Relaxed structures from a DFT study of a C vacancy near the interface of SiO2 on 4H-SiC(11-20)

They can include metastable forms and reference structures, such as a clean host or a free molecule. Learned potentials proposed many of the starting structures, and made any amorphous part.

A periodic cell (C79H4O57Si106, charge -4), relaxed in r2SCAN:
246
Lattice="10.6618 0 0 0 10.0772 0 0.455 0.5969 26.1351" pbc="T T T"
C 8.02 2.133 0.292
C 2.851 2.068 0.573
Si 2.856 0.14 0.658
Si 6.295 2.744 0.744
C 4.544 7.061 0.707
Si 1.038 2.639 0.76
C 0.91 4.554 0.766
C 6.322 4.594 0.822
Si 4.571 5.187 0.755
C 9.986 7.318 0.838
Si 6.347 7.667 0.785
C 1.148 9.524 0.758
Si 9.883 5.405 0.859
Si 1.155 7.69 0.93
C 6.545 9.428 1.06
Si 9.01 2.605 2.048
Si 0.085 0.121 2.215
C 0.147 2.035 2.22
Si 3.711 2.624 2.203
C 3.694 9.58 2.241
Si 5.506 0.08 2.298
C 5.476 1.993 2.253
C 3.676 4.51 2.25
C 9.009 4.531 2.267
Si 1.9 5.134 2.298
Si 7.242 5.156 2.348
C 7.225 6.99 2.296
Si 3.707 7.682 2.297
C 1.967 7.001 2.391
Si 8.895 7.929 2.454
C 8.153 1.887 3.622
C 2.795 2.002 3.746
Si 8.147 9.921 3.664
Si 2.8 0.104 3.78
Si 1.012 2.624 3.773
Si 6.376 2.565 3.779
C 1.011 4.508 3.822
C 6.35 4.467 3.835
Si 4.578 5.127 3.804
Si 9.893 5.144 3.807
C 4.584 7.023 3.818
C 9.912 7.041 3.831
Si 6.351 7.667 3.821
C 1.043 9.552 3.79
Si 1.016 7.672 3.852
C 6.291 9.538 3.885
Si 9.01 2.567 5.241
C 0.132 1.983 5.313
C 5.462 1.988 5.333
Si 3.686 2.617 5.303
C 3.681 4.505 5.334
C 9.007 4.476 5.324
Si 1.906 5.142 5.349
Si 7.237 5.125 5.349
Si 3.684 7.666 5.343
C 9.03 9.534 5.33
C 3.677 9.551 5.343
Si 0.13 10.165 5.312
C 1.912 7.035 5.373
C 7.245 7.021 5.352
Si 9.022 7.655 5.354
Si 5.453 10.173 5.375
C 8.118 1.987 6.825
Si 8.127 10.169 6.844
C 2.788 1.996 6.85
Si 1.008 2.617 6.858
Si 6.345 2.617 6.864
C 1.022 4.503 6.878
C 6.347 4.505 6.888
Si 4.572 5.142 6.868
Si 9.903 5.118 6.861
C 4.579 7.034 6.872
C 9.906 7.016 6.889
Si 1.016 7.659 6.888
Si 6.358 7.66 6.875
C 1.012 9.548 6.877
C 6.353 9.545 6.899
Si 2.789 10.176 6.865
C 5.451 1.998 8.409
C 10.78 2.001 8.412
Si 3.675 2.622 8.394
Si 9.005 2.621 8.373
C 3.683 4.51 8.407
C 9.019 4.505 8.399
Si 1.909 5.142 8.409
Si 7.248 5.144 8.415
C 1.911 7.035 8.419
C 7.242 7.036 8.411
Si 3.685 7.667 8.4
Si 9.014 7.663 8.408
C 3.683 9.552 8.403
C 9.008 9.551 8.403
Si 5.457 10.182 8.412
Si 10.78 10.185 8.411
C 2.775 1.992 9.925
C 8.11 2.006 9.932
Si 6.332 2.634 9.945
C 6.366 4.515 9.948
Si 4.586 5.137 9.936
Si 9.904 5.151 9.927
C 4.586 7.034 9.921
C 9.918 7.042 9.944
Si 1.032 7.671 9.945
Si 6.36 7.672 9.933
C 1.013 9.559 9.948
Si 2.788 10.169 9.936
Si 8.122 10.188 9.932
Si 1.004 2.628 9.956
C 1.022 4.515 9.958
C 6.337 9.561 9.96
Si 3.666 2.631 11.442
Si 3.695 7.666 11.434
C 5.435 2.021 11.502
C 10.765 2.025 11.528
Si 8.996 2.637 11.472
C 3.693 4.512 11.472
C 9.031 4.522 11.471
Si 1.93 5.16 11.49
Si 7.256 5.158 11.462
C 1.92 7.049 11.48
C 7.273 7.046 11.458
Si 9.037 7.69 11.472
C 3.67 9.548 11.486
C 9.008 9.572 11.469
Si 5.432 10.207 11.503
Si 10.775 10.208 11.471
C 2.726 1.992 12.938
C 4.652 6.996 12.915
C 8.066 1.993 13.005
C 6.373 4.523 13.033
Si 4.589 5.121 13.003
Si 9.949 5.176 12.972
C 9.948 7.063 13.018
Si 1.067 7.702 13.014
Si 6.403 7.699 12.961
C 0.999 9.577 13.024
C 6.322 9.576 13.016
Si 2.779 10.195 13.015
Si 8.087 10.163 12.999
Si 6.312 2.638 13.059
Si 1.005 2.684 13.076
C 1.083 4.577 13.068
Si 8.959 2.693 14.429
Si 3.861 7.648 14.403
Si 3.56 2.557 14.451
C 9.034 4.575 14.491
Si 7.282 5.256 14.5
C 7.262 7.113 14.526
C 2.076 7.171 14.545
Si 9.016 7.665 14.525
C 3.724 9.49 14.507
C 8.996 9.519 14.494
Si 10.7 10.175 14.518
C 5.34 1.995 14.577
C 10.7 1.992 14.61
C 3.721 4.461 14.598
Si 1.996 5.287 14.591
Si 5.44 10.2 14.57
H 8.509 9.9 15.398
H 2.847 2.076 15.651
O 0.965 5.021 15.837
O 4.765 7.227 15.751
O 6.197 9.442 15.849
O 5.43 2.663 15.94
O 6.436 4.964 15.877
Si 10.018 5.285 15.904
O 9.704 6.893 15.868
O 0.572 9.438 15.888
O 3.079 9.415 15.867
O 8.416 2.324 15.966
O 0.308 2.381 16.035
Si 4.978 4.258 15.979
Si 6.296 7.802 15.966
Si 1.788 8.37 15.956
Si 9.641 2.794 16.934
O 9.596 4.412 17.228
O 4.338 4.674 17.405
O 1.666 7.572 17.359
O 6.934 7.519 17.455
O 9.573 2.079 18.354
Si 1.759 7.876 18.927
Si 7.175 8.22 18.898
Si 4.582 4.372 18.954
O 8.634 8.956 18.964
O 3.34 8.128 19.2
O 5.877 9.172 19.151
O 4.075 2.884 19.266
O 6.161 4.468 19.294
O 0.677 9.048 19.265
O 3.704 10.515 19.646
Si 9.277 2.189 19.928
O 3.744 5.389 19.868
O 1.416 6.598 19.87
Si 4.426 9.115 19.864
Si 9.89 9.291 19.964
O 7.196 7.208 20.144
Si 3.316 1.856 20.22
O 1.727 2.118 20.204
O 7.74 2.584 20.232
O 9.69 0.735 20.468
Si 6.878 3.891 20.634
O 10.174 3.298 20.678
Si 2.486 5.793 20.793
Si 0.986 3.075 21.287
O 7.787 5.033 21.308
O 9.918 8.416 21.317
O 1.739 4.499 21.382
O 4.595 8.733 21.426
Si 7.208 6.513 21.602
O 5.685 3.616 21.677
O 3.719 1.946 21.775
O 3.057 6.679 22.019
O 5.694 6.477 22.169
O 6.151 1.236 22.406
Si 4.429 7.455 22.419
Si 5.053 2.411 22.543
O 8.124 7.25 22.694
Si 9.14 8.508 22.742
O 8.286 9.878 22.74
O 0.984 2.393 22.754
Si 7.484 1.074 23.317
O 8.392 2.428 23.38
O 4.406 7.935 23.94
O 4.649 2.877 24.014
O 10.171 8.363 23.969
O 10.202 4.054 24.056
Si 0.931 3.237 24.151
O 2.363 4.006 24.279
O 7.628 4.759 24.342
Si 8.728 3.526 24.583
O 6.911 0.944 24.783
Si 3.737 3.635 25.139
O 4.353 5.095 25.53
O 7.422 7.487 25.523
Si 3.982 8.357 25.451
Si 10.283 9.034 25.472
O 0.982 9.966 25.543
O 3.99 9.999 25.511
O 9.146 10.148 25.455
O 0.794 2.501 25.576
Si 7.744 5.878 25.557
O 9.352 5.727 25.732
O 2.472 7.769 25.727
H 5.891 2.962 25.762
H 1.895 5.566 26.041
Si 7.923 0.915 26.097

A periodic cell (C79H4O57Si106, charge -4), relaxed in r2SCAN:
246
Lattice="10.6618 0 0 0 10.0772 0 0.455 0.5969 26.1351" pbc="T T T"
C 8.014 2.135 0.294
C 2.845 2.066 0.573
Si 2.861 0.137 0.651
Si 6.291 2.749 0.748
C 4.547 7.064 0.708
C 1.161 9.512 0.74
Si 1.029 2.627 0.761
C 0.905 4.543 0.769
C 6.319 4.601 0.826
Si 4.568 5.19 0.757
C 9.998 7.305 0.817
Si 6.35 7.674 0.789
Si 9.882 5.404 0.854
Si 1.161 7.678 0.913
C 6.539 9.436 1.063
Si 9 2.604 2.048
Si 0.09 0.084 2.193
C 0.129 2.012 2.218
Si 3.704 2.627 2.203
C 3.687 9.582 2.242
Si 5.497 0.085 2.3
C 5.469 1.997 2.256
C 3.671 4.512 2.251
C 9.005 4.533 2.267
Si 1.894 5.132 2.296
Si 7.244 5.172 2.348
C 7.239 7.013 2.297
Si 3.704 7.684 2.296
C 1.964 7 2.387
Si 8.918 7.993 2.444
C 8.143 1.887 3.627
C 2.785 2.006 3.746
Si 8.101 9.934 3.706
Si 2.79 0.108 3.779
Si 0.998 2.621 3.77
Si 6.367 2.573 3.781
C 1 4.508 3.819
C 6.346 4.476 3.834
Si 4.572 5.132 3.803
Si 9.885 5.157 3.803
C 4.58 7.027 3.817
C 9.906 7.06 3.826
Si 1.013 7.674 3.849
Si 6.348 7.672 3.819
C 1.035 9.553 3.789
C 6.263 9.543 3.897
Si 9.002 2.575 5.244
C 0.123 1.986 5.315
C 5.452 1.995 5.336
Si 3.675 2.622 5.304
C 3.673 4.509 5.333
C 9 4.484 5.323
Si 1.897 5.144 5.347
Si 7.23 5.132 5.35
Si 3.676 7.669 5.341
C 9.016 9.542 5.347
C 3.661 9.555 5.347
Si 0.119 10.169 5.312
C 1.905 7.036 5.372
C 7.239 7.028 5.353
Si 9.015 7.663 5.353
Si 5.434 10.18 5.384
C 8.11 1.995 6.829
C 2.779 2 6.852
Si 1 2.622 6.859
Si 6.335 2.624 6.866
C 1.014 4.507 6.877
C 6.338 4.511 6.888
Si 4.564 5.147 6.868
Si 9.896 5.125 6.86
C 4.57 7.04 6.872
C 9.898 7.022 6.889
Si 1.008 7.663 6.886
Si 6.35 7.666 6.875
C 1 9.552 6.877
C 6.342 9.551 6.903
Si 2.776 10.181 6.867
Si 8.116 10.178 6.855
C 5.442 2.003 8.413
C 10.772 2.006 8.414
Si 3.665 2.627 8.395
Si 8.997 2.628 8.377
C 3.675 4.515 8.407
C 9.011 4.512 8.4
Si 1.9 5.146 8.409
Si 7.239 5.15 8.415
C 1.902 7.04 8.418
C 7.234 7.041 8.411
Si 3.676 7.672 8.4
Si 9.006 7.668 8.409
C 3.673 9.558 8.405
C 8.998 9.556 8.411
Si 5.447 10.187 8.416
Si 10.769 10.19 8.412
C 2.767 1.998 9.928
C 8.102 2.012 9.934
Si 6.325 2.639 9.947
C 6.357 4.521 9.948
Si 4.578 5.144 9.935
Si 9.897 5.157 9.927
C 4.578 7.039 9.921
C 9.909 7.047 9.944
Si 1.023 7.677 9.944
Si 6.351 7.678 9.932
C 1.004 9.565 9.949
Si 2.779 10.175 9.938
Si 8.113 10.193 9.938
Si 0.996 2.633 9.958
C 1.014 4.52 9.959
C 6.328 9.567 9.963
Si 3.658 2.636 11.445
Si 3.686 7.671 11.434
C 5.427 2.026 11.504
C 10.757 2.031 11.53
Si 8.988 2.642 11.473
C 3.685 4.518 11.472
C 9.023 4.528 11.471
Si 1.922 5.165 11.49
Si 7.248 5.163 11.463
C 1.912 7.054 11.479
C 7.265 7.052 11.457
Si 9.029 7.696 11.472
C 3.662 9.553 11.487
C 9.001 9.577 11.472
Si 5.424 10.213 11.506
Si 10.767 10.213 11.473
C 2.719 1.997 12.94
C 4.645 7.002 12.914
C 8.058 1.998 13.006
C 6.366 4.528 13.033
Si 4.583 5.127 13.002
Si 9.942 5.182 12.972
C 9.941 7.069 13.018
Si 1.059 7.707 13.014
Si 6.395 7.704 12.96
C 0.991 9.583 13.025
C 6.314 9.581 13.017
Si 2.772 10.2 13.017
Si 8.08 10.168 13.002
Si 6.304 2.643 13.06
Si 0.998 2.689 13.077
C 1.075 4.582 13.068
Si 8.951 2.698 14.43
Si 3.854 7.654 14.403
Si 3.552 2.563 14.454
C 9.028 4.58 14.49
Si 7.276 5.262 14.499
C 7.256 7.119 14.524
C 2.069 7.175 14.544
Si 9.009 7.671 14.524
C 3.716 9.495 14.508
C 8.989 9.524 14.497
Si 10.693 10.18 14.519
C 5.332 2 14.578
C 10.693 1.997 14.611
C 3.714 4.467 14.598
Si 1.989 5.293 14.591
Si 5.432 10.205 14.572
H 8.503 9.905 15.401
H 2.836 2.084 15.653
O 4.758 7.231 15.749
O 0.958 5.026 15.837
O 6.19 9.446 15.85
O 5.421 2.669 15.941
O 6.431 4.968 15.875
Si 10.012 5.29 15.904
O 9.698 6.899 15.867
O 0.566 9.443 15.888
O 3.073 9.416 15.87
O 8.408 2.33 15.966
O 0.3 2.388 16.035
Si 4.972 4.265 15.979
Si 6.29 7.807 15.964
Si 1.781 8.373 15.956
Si 9.632 2.8 16.935
O 9.589 4.418 17.228
O 4.334 4.684 17.405
O 6.932 7.52 17.45
O 1.658 7.572 17.358
O 9.563 2.085 18.353
Si 1.754 7.883 18.925
Si 7.175 8.221 18.892
Si 4.577 4.385 18.955
O 8.631 8.96 18.954
O 5.876 9.17 19.147
O 3.332 8.144 19.191
O 4.051 2.907 19.272
O 6.157 4.467 19.293
O 0.672 9.055 19.26
O 3.722 0.454 19.637
Si 9.272 2.193 19.928
O 3.751 5.416 19.865
O 1.415 6.607 19.872
Si 4.425 9.122 19.859
Si 9.885 9.296 19.957
O 7.2 7.206 20.136
Si 3.311 1.861 20.22
O 1.719 2.105 20.207
O 7.736 2.586 20.235
O 9.685 0.738 20.464
Si 6.872 3.893 20.634
O 10.173 3.302 20.675
Si 2.487 5.8 20.791
Si 0.984 3.075 21.283
O 7.784 5.035 21.307
O 9.909 8.417 21.308
O 1.747 4.496 21.366
O 4.588 8.737 21.42
Si 7.206 6.516 21.595
O 5.678 3.619 21.677
O 3.714 1.948 21.776
O 3.052 6.682 22.023
O 5.69 6.479 22.156
O 6.147 1.24 22.409
Si 4.428 7.458 22.415
Si 5.047 2.414 22.544
O 8.115 7.257 22.689
Si 9.134 8.513 22.735
O 8.286 9.886 22.735
O 0.98 2.399 22.751
Si 7.482 1.079 23.316
O 8.387 2.433 23.382
O 4.42 7.938 23.935
O 4.644 2.88 24.015
O 10.167 8.367 23.958
O 10.197 4.056 24.055
Si 0.926 3.239 24.15
O 2.357 4.009 24.28
O 7.62 4.763 24.342
Si 8.723 3.532 24.585
O 6.913 0.941 24.783
Si 3.731 3.638 25.14
Si 3.993 8.357 25.447
O 4.35 5.097 25.532
O 7.423 7.492 25.525
Si 10.286 9.029 25.464
O 0.988 9.961 25.528
O 4.004 10 25.506
O 9.149 10.145 25.465
O 0.788 2.497 25.572
Si 7.739 5.882 25.558
O 9.345 5.717 25.732
O 2.486 7.76 25.715
H 5.887 2.968 25.766
H 1.891 5.55 26.041
Si 7.924 0.915 26.099

A periodic cell (C79H4O57Si106, charge -4), relaxed in r2SCAN:
246
Lattice="10.6618 0 0 0 10.0772 0 0.455 0.5969 26.1351" pbc="T T T"
C 8.006 2.137 0.295
Si 2.861 0.134 0.646
C 2.837 2.063 0.573
Si 6.284 2.754 0.75
C 4.546 7.066 0.709
C 1.167 9.502 0.724
Si 1.016 2.614 0.76
C 0.897 4.531 0.771
C 6.314 4.607 0.828
Si 4.562 5.192 0.757
Si 9.878 5.401 0.847
C 10.006 7.29 0.794
Si 6.349 7.679 0.79
Si 1.163 7.665 0.897
C 6.528 9.443 1.062
Si 8.988 2.605 2.048
Si 0.091 0.05 2.178
C 0.109 1.989 2.215
Si 3.694 2.629 2.202
C 3.663 4.513 2.25
C 3.678 9.584 2.242
Si 5.486 0.09 2.301
C 5.46 2.002 2.258
C 8.999 4.535 2.265
Si 1.886 5.131 2.295
Si 7.243 5.187 2.347
C 7.249 7.034 2.296
Si 3.698 7.685 2.293
C 1.958 7 2.383
Si 8.939 8.049 2.434
C 8.13 1.893 3.633
C 2.773 2.01 3.744
Si 8.067 9.949 3.734
Si 2.779 0.112 3.778
Si 0.982 2.618 3.767
Si 6.356 2.582 3.783
C 0.987 4.508 3.816
C 6.339 4.486 3.832
Si 4.564 5.137 3.801
Si 9.875 5.168 3.798
C 4.574 7.031 3.815
C 9.898 7.076 3.82
Si 1.006 7.676 3.845
Si 6.343 7.678 3.816
C 1.024 9.554 3.789
C 6.24 9.548 3.904
Si 8.99 2.583 5.246
C 0.111 1.99 5.316
C 5.439 2.003 5.338
Si 3.663 2.627 5.304
C 3.663 4.514 5.332
C 8.991 4.493 5.321
Si 1.886 5.146 5.343
Si 7.22 5.14 5.349
Si 3.667 7.673 5.339
C 3.646 9.559 5.349
Si 0.105 10.173 5.312
C 1.897 7.038 5.369
C 7.23 7.035 5.353
Si 9.005 7.672 5.351
C 9.002 9.551 5.36
Si 5.416 10.187 5.389
C 8.098 2.003 6.831
C 2.768 2.006 6.852
Si 0.989 2.627 6.859
Si 6.324 2.631 6.867
C 1.002 4.513 6.876
C 6.328 4.518 6.888
Si 9.885 5.133 6.859
Si 4.554 5.153 6.866
C 4.56 7.046 6.87
C 9.887 7.029 6.887
Si 0.997 7.667 6.883
Si 6.339 7.673 6.874
C 0.987 9.557 6.877
C 6.329 9.559 6.905
Si 2.762 10.186 6.868
Si 8.104 10.186 6.863
C 5.431 2.01 8.415
C 10.761 2.012 8.415
Si 3.654 2.633 8.394
Si 8.986 2.635 8.378
C 3.664 4.521 8.407
C 9.001 4.519 8.4
Si 1.889 5.152 8.408
Si 7.228 5.157 8.413
C 1.891 7.046 8.416
C 7.224 7.048 8.41
Si 3.666 7.679 8.399
Si 8.995 7.675 8.408
C 3.661 9.564 8.405
C 8.986 9.563 8.416
Si 5.435 10.194 8.418
Si 10.757 10.196 8.412
C 2.757 2.005 9.929
C 8.092 2.019 9.936
Si 6.315 2.646 9.948
C 6.347 4.528 9.947
Si 4.567 5.152 9.934
Si 9.887 5.164 9.926
C 4.567 7.047 9.919
C 9.899 7.054 9.943
Si 1.012 7.684 9.943
Si 6.341 7.685 9.931
C 0.992 9.572 9.948
Si 2.767 10.181 9.937
Si 8.101 10.2 9.941
Si 0.986 2.64 9.958
C 1.004 4.527 9.958
C 6.316 9.574 9.964
Si 3.647 2.643 11.446
Si 3.675 7.678 11.432
C 5.417 2.034 11.505
C 10.747 2.039 11.532
Si 8.977 2.649 11.473
C 3.676 4.525 11.472
C 9.013 4.536 11.471
Si 1.912 5.172 11.488
Si 7.237 5.17 11.463
C 1.901 7.061 11.478
C 7.254 7.059 11.456
Si 9.019 7.704 11.472
C 3.651 9.56 11.487
C 8.99 9.585 11.474
Si 5.413 10.221 11.506
Si 10.756 10.22 11.474
C 2.709 2.005 12.94
C 4.635 7.01 12.913
C 8.048 2.005 13.008
C 6.356 4.536 13.033
Si 4.574 5.135 13.002
Si 9.932 5.191 12.971
C 9.93 7.077 13.017
Si 1.049 7.715 13.012
Si 6.385 7.712 12.959
C 0.982 9.59 13.025
C 6.304 9.588 13.017
Si 2.763 10.208 13.017
Si 8.07 10.176 13.003
Si 0.989 2.696 13.078
Si 6.294 2.651 13.061
C 1.065 4.589 13.067
Si 8.941 2.706 14.431
Si 3.844 7.661 14.402
Si 3.541 2.571 14.454
C 9.019 4.588 14.49
Si 7.266 5.269 14.499
C 7.246 7.126 14.523
C 2.059 7.183 14.542
Si 8.999 7.679 14.524
C 3.706 9.503 14.508
C 8.979 9.532 14.498
Si 10.684 10.187 14.52
C 5.321 2.007 14.578
C 10.683 2.005 14.61
C 3.705 4.475 14.597
Si 1.979 5.3 14.59
Si 5.421 10.213 14.57
H 8.494 9.912 15.402
H 2.825 2.092 15.653
O 4.749 7.238 15.748
O 0.948 5.033 15.836
O 6.18 9.455 15.848
O 5.412 2.677 15.939
O 6.422 4.976 15.875
Si 10.002 5.298 15.903
O 9.688 6.906 15.867
O 0.557 9.45 15.888
O 3.063 9.423 15.869
O 8.397 2.339 15.966
O 0.29 2.396 16.034
Si 4.963 4.272 15.979
Si 6.28 7.816 15.962
Si 1.772 8.38 15.955
Si 9.623 2.809 16.934
O 9.579 4.427 17.227
O 4.326 4.687 17.407
O 6.922 7.53 17.447
O 1.652 7.577 17.355
O 9.553 2.092 18.352
Si 1.748 7.884 18.923
Si 7.166 8.233 18.889
O 8.622 8.975 18.948
Si 4.572 4.382 18.956
O 5.866 9.18 19.146
O 3.329 8.136 19.192
O 4.07 2.894 19.266
O 6.152 4.477 19.295
O 0.667 9.058 19.256
O 3.692 0.448 19.637
Si 9.265 2.2 19.928
O 3.732 5.398 19.869
O 1.406 6.609 19.869
Si 4.414 9.126 19.857
Si 9.879 9.302 19.951
O 7.198 7.215 20.129
Si 3.307 1.865 20.216
O 1.719 2.133 20.198
O 7.729 2.59 20.236
O 9.685 0.745 20.46
Si 6.867 3.899 20.635
O 10.164 3.309 20.674
Si 2.475 5.804 20.794
Si 0.976 3.086 21.283
O 7.78 5.041 21.304
O 9.898 8.42 21.299
O 1.727 4.511 21.383
O 4.583 8.745 21.419
Si 7.2 6.523 21.588
O 5.674 3.624 21.679
O 3.71 1.951 21.771
O 3.046 6.692 22.019
O 5.682 6.481 22.141
O 6.14 1.244 22.409
Si 4.425 7.464 22.41
Si 5.041 2.418 22.544
O 0.975 2.399 22.747
O 8.103 7.266 22.684
Si 9.126 8.519 22.726
O 8.284 9.896 22.727
Si 7.477 1.084 23.313
O 8.379 2.441 23.382
O 4.429 7.937 23.931
O 10.161 8.371 23.945
O 4.636 2.88 24.015
Si 0.919 3.237 24.147
O 10.192 4.056 24.053
O 2.35 4.007 24.28
O 7.609 4.766 24.341
Si 8.716 3.539 24.586
O 6.914 0.937 24.78
Si 3.724 3.637 25.141
Si 3.999 8.357 25.443
O 4.343 5.096 25.533
O 7.422 7.496 25.525
Si 10.286 9.022 25.456
O 0.989 9.955 25.515
O 4.01 10 25.501
O 9.15 10.141 25.474
O 0.779 2.49 25.567
Si 7.731 5.885 25.558
O 9.335 5.704 25.731
O 2.495 7.751 25.704
H 5.879 2.974 25.767
H 1.886 5.532 26.042
Si 7.92 0.915 26.098

A periodic cell (C79H4O57Si106, charge -3, net moment 1 μB), relaxed in r2SCAN:
246
Lattice="10.6618 0 0 0 10.0772 0 0.455 0.5969 26.1351" pbc="T T T"
C 8.017 2.135 0.296
C 2.846 2.073 0.577
Si 2.834 0.148 0.672
Si 6.291 2.743 0.739
C 4.533 7.064 0.705
Si 1.038 2.653 0.757
C 0.908 4.566 0.768
C 6.317 4.591 0.819
Si 4.566 5.188 0.751
Si 6.336 7.666 0.778
C 1.111 9.538 0.792
Si 9.878 5.408 0.86
C 9.969 7.328 0.859
Si 1.138 7.703 0.949
C 6.544 9.423 1.059
Si 9.008 2.617 2.048
C 0.152 2.063 2.227
Si 3.713 2.626 2.2
C 3.694 9.583 2.244
Si 5.51 0.081 2.296
Si 0.063 0.167 2.258
C 5.476 1.994 2.254
C 3.675 4.513 2.252
C 9.005 4.536 2.27
Si 1.901 5.139 2.298
Si 7.231 5.144 2.343
C 7.201 6.97 2.296
Si 3.705 7.686 2.296
C 1.965 7.005 2.399
Si 8.87 7.853 2.456
C 8.155 1.905 3.623
Si 8.22 9.921 3.593
C 2.8 2.004 3.749
Si 2.805 0.106 3.779
Si 1.019 2.631 3.776
Si 6.38 2.565 3.775
C 1.017 4.509 3.826
C 6.345 4.465 3.839
Si 4.577 5.132 3.801
Si 9.898 5.134 3.811
C 4.585 7.028 3.82
C 9.915 7.02 3.839
Si 6.352 7.671 3.819
C 1.046 9.555 3.797
Si 1.015 7.672 3.854
C 6.328 9.541 3.869
Si 9.012 2.567 5.231
C 0.136 1.985 5.316
C 5.468 1.986 5.333
Si 3.692 2.616 5.301
C 3.683 4.506 5.337
C 9.01 4.474 5.329
Si 1.909 5.146 5.347
Si 7.241 5.126 5.345
Si 3.689 7.668 5.34
Si 9.027 7.654 5.348
C 9.041 9.53 5.31
C 3.69 9.553 5.339
Si 0.137 10.166 5.313
C 1.916 7.039 5.379
C 7.25 7.021 5.352
Si 5.475 10.169 5.356
C 2.793 1.996 6.849
C 8.125 1.986 6.822
Si 8.134 10.168 6.825
Si 1.014 2.616 6.855
Si 6.35 2.615 6.857
C 1.022 4.503 6.881
C 6.351 4.504 6.886
Si 4.578 5.142 6.865
Si 9.904 5.124 6.859
C 4.584 7.035 6.873
C 9.912 7.019 6.89
Si 1.021 7.662 6.889
Si 6.362 7.661 6.871
C 6.359 9.545 6.895
C 1.021 9.55 6.879
Si 2.798 10.177 6.859
C 5.456 1.999 8.409
C 10.785 2.001 8.412
Si 3.679 2.621 8.385
Si 9.008 2.619 8.371
C 3.687 4.511 8.407
C 9.019 4.506 8.401
Si 1.912 5.144 8.409
Si 7.247 5.144 8.407
C 1.918 7.038 8.423
C 7.249 7.036 8.412
Si 3.692 7.668 8.398
Si 9.022 7.664 8.403
C 3.689 9.553 8.404
C 9.014 9.552 8.393
Si 5.465 10.181 8.408
Si 10.786 10.184 8.404
C 2.781 1.996 9.922
C 8.115 2.005 9.928
Si 6.339 2.63 9.942
C 6.362 4.515 9.948
Si 4.586 5.146 9.934
Si 9.911 5.15 9.925
C 4.593 7.038 9.923
C 9.922 7.044 9.945
Si 1.034 7.674 9.945
Si 6.366 7.672 9.933
Si 2.792 10.173 9.932
Si 8.125 10.186 9.923
Si 1.008 2.63 9.954
C 1.025 4.517 9.957
C 1.014 9.563 9.95
C 6.344 9.561 9.957
Si 3.666 2.629 11.444
Si 3.7 7.666 11.436
C 5.439 2.019 11.496
C 10.767 2.029 11.528
Si 8.996 2.636 11.462
C 3.694 4.512 11.473
C 9.032 4.525 11.468
Si 1.929 5.159 11.485
Si 7.255 5.157 11.468
C 1.926 7.05 11.482
C 7.278 7.047 11.461
Si 9.043 7.69 11.473
C 3.673 9.549 11.48
C 9.01 9.572 11.465
Si 5.436 10.204 11.492
Si 10.779 10.208 11.477
C 2.729 1.991 12.934
C 4.655 6.995 12.917
C 8.071 1.995 13
C 6.375 4.524 13.032
Si 4.596 5.119 13.005
Si 9.948 5.186 12.972
C 9.953 7.068 13.019
Si 1.073 7.702 13.018
Si 6.401 7.699 12.964
C 1.001 9.577 13.025
C 6.316 9.579 13.012
Si 2.779 10.191 13.009
Si 8.087 10.164 12.996
Si 6.316 2.639 13.051
Si 1.012 2.68 13.074
C 1.08 4.577 13.065
Si 3.561 2.557 14.449
Si 8.958 2.689 14.432
Si 3.864 7.645 14.408
C 9.036 4.571 14.484
Si 7.284 5.26 14.501
C 7.264 7.117 14.526
C 2.078 7.167 14.546
Si 9.018 7.667 14.53
C 3.723 9.487 14.504
C 8.993 9.52 14.49
Si 10.699 10.175 14.519
C 5.342 1.998 14.574
C 10.702 1.993 14.604
C 3.719 4.462 14.594
Si 1.991 5.287 14.6
Si 5.44 10.197 14.573
H 8.504 9.901 15.392
H 2.849 2.067 15.646
O 0.96 5.014 15.838
O 4.768 7.229 15.753
O 6.198 9.445 15.846
O 5.438 2.665 15.917
O 6.439 4.964 15.873
Si 10.015 5.28 15.909
O 9.705 6.889 15.866
O 0.568 9.433 15.882
O 3.072 9.421 15.852
O 8.412 2.318 15.959
O 0.302 2.387 16.026
Si 4.979 4.262 15.981
Si 6.3 7.804 15.976
Si 1.788 8.368 15.961
Si 9.634 2.788 16.938
O 9.584 4.407 17.224
O 4.338 4.664 17.403
O 1.67 7.572 17.359
O 6.941 7.52 17.456
O 9.564 2.071 18.352
Si 1.76 7.874 18.933
Si 7.176 8.214 18.909
Si 4.579 4.37 18.959
O 8.637 8.942 18.972
O 5.877 9.166 19.147
O 3.339 8.131 19.195
O 4.051 2.891 19.268
O 6.161 4.455 19.287
O 0.675 9.043 19.264
O 3.716 10.517 19.64
Si 9.274 2.184 19.932
O 3.753 5.403 19.863
O 1.418 6.592 19.868
Si 4.428 9.114 19.866
Si 9.892 9.285 19.972
Si 3.309 1.849 20.222
O 1.718 2.095 20.209
O 7.738 2.579 20.233
O 7.184 7.199 20.151
O 9.687 0.73 20.468
Si 6.874 3.886 20.633
O 10.175 3.295 20.672
Si 2.489 5.788 20.791
Si 0.985 3.067 21.285
O 7.779 5.028 21.313
O 9.926 8.416 21.328
O 1.751 4.485 21.369
O 4.594 8.729 21.426
Si 7.204 6.508 21.612
O 5.675 3.611 21.671
O 3.713 1.939 21.777
O 3.054 6.673 22.02
O 5.694 6.48 22.192
O 6.148 1.234 22.406
Si 4.422 7.454 22.424
Si 5.047 2.407 22.541
O 8.129 7.243 22.698
Si 9.141 8.503 22.749
O 8.285 9.873 22.749
O 0.977 2.394 22.757
Si 7.48 1.07 23.316
O 8.391 2.422 23.382
O 4.379 7.943 23.943
O 4.646 2.877 24.013
O 10.167 8.361 23.984
O 10.197 4.057 24.062
Si 0.925 3.239 24.152
O 2.357 4.008 24.283
O 7.626 4.757 24.344
Si 8.725 3.522 24.579
O 6.904 0.945 24.783
Si 3.734 3.635 25.134
O 4.348 5.096 25.531
O 7.412 7.486 25.521
Si 3.959 8.361 25.454
Si 10.271 9.039 25.48
O 3.953 10.003 25.524
O 9.143 10.156 25.466
O 0.789 2.508 25.582
Si 7.741 5.878 25.553
O 0.967 9.974 25.571
O 9.349 5.739 25.733
O 2.448 7.782 25.745
H 5.886 2.951 25.762
H 1.891 5.582 26.044
Si 7.914 0.919 26.096
